Relaxed surfaces of FeB (Cmcm)

Miller indices refer to the conventional cell with roughly a = 3.0 Å, b = 7.8 Å, c = 3.0 Å. A slab's termination, or an adsorbate's site, needn't be the most stable one. Unless it was free, the lattice is the bulk crystal's, which may come from another functional.

A (111) slab (8 B and 8 Fe atoms, net moment 17 μB), relaxed in r2SCAN:
16
Lattice="4.0647 0 0 -1.0379 3.9875 0 0 0 20.8347" pbc="T T F"
B -0.005 3.713 7.087
Fe 1.053 1.81 7.336
Fe 3.024 0.202 7.634
B 3.089 2.37 7.556
B -0.092 1.569 9.01
Fe -0.001 3.695 9.24
Fe 1.987 2.107 9.624
B 3.074 0.254 9.784
B 2.979 3.437 11.05
Fe 0.002 1.585 11.21
Fe 0.952 3.984 11.594
B 2.081 2.123 11.825
Fe 3.03 3.49 13.201
B 2.964 1.322 13.278
Fe 0.936 1.882 13.499
B 0.956 3.966 13.748

A (111) slab with O added as an adsorbate (16 B, 16 Fe and 1 O atoms, net moment 34.3 μB), relaxed in r2SCAN with the first 16 atoms held:
33
Lattice="3.0268 3.9875 0 -5.1026 3.9875 0 0 0 20.8347" pbc="T T F"
B -4.069 3.713 5.837
B -0.005 3.713 5.837
Fe 1.053 1.81 6.086
Fe 0.015 5.798 6.086
B -0.975 2.37 6.306
B -2.013 6.357 6.306
Fe -2.079 4.19 6.384
Fe 1.986 4.19 6.384
B -0.092 1.569 7.76
B -1.13 5.556 7.76
Fe -4.066 3.695 7.99
Fe -0.001 3.695 7.99
Fe -2.078 2.107 8.374
Fe -3.116 6.094 8.374
B -2.028 4.242 8.534
B 2.037 4.242 8.534
B -1.087 3.43 9.79
B -2.112 7.425 9.804
Fe 0.007 1.577 9.957
Fe -1.043 5.57 9.966
Fe 0.954 3.985 10.32
Fe -3.107 3.961 10.389
B -1.993 2.12 10.576
B -3.027 6.097 10.553
Fe -1.004 3.496 11.898
B -2.153 5.294 11.927
Fe -2.084 7.456 11.938
B -1.101 1.329 11.977
Fe 0.922 1.949 12.223
Fe -0.096 5.857 12.339
B 0.962 3.977 12.495
B -2.967 4.078 12.734
O -3.732 3.365 13.566

A (111) slab (16 B and 16 Fe atoms, net moment 33.8 μB), relaxed in r2SCAN with the first 16 atoms held:
32
Lattice="3.0268 3.9875 0 -5.1026 3.9875 0 0 0 20.8347" pbc="T T F"
B -4.069 3.713 5.837
B -0.005 3.713 5.837
Fe 1.053 1.81 6.086
Fe 0.015 5.798 6.086
B -0.975 2.37 6.306
B -2.013 6.357 6.306
Fe -2.079 4.19 6.384
Fe 1.986 4.19 6.384
B -0.092 1.569 7.76
B -1.13 5.556 7.76
Fe -4.066 3.695 7.99
Fe -0.001 3.695 7.99
Fe -2.078 2.107 8.374
Fe -3.116 6.094 8.374
B -2.028 4.242 8.534
B 2.037 4.242 8.534
B -1.085 3.438 9.801
B -2.124 7.426 9.801
Fe 0.002 1.585 9.962
Fe -1.035 5.573 9.962
Fe -3.11 3.984 10.345
Fe 0.954 3.984 10.346
B -1.983 2.121 10.576
B -3.02 6.109 10.576
Fe -2.071 7.477 11.949
B -1.098 1.322 12.028
Fe -1.034 3.488 11.951
B -2.134 5.311 12.03
Fe 0.938 1.882 12.25
Fe -0.1 5.87 12.25
B -3.107 3.967 12.495
B 0.957 3.964 12.496
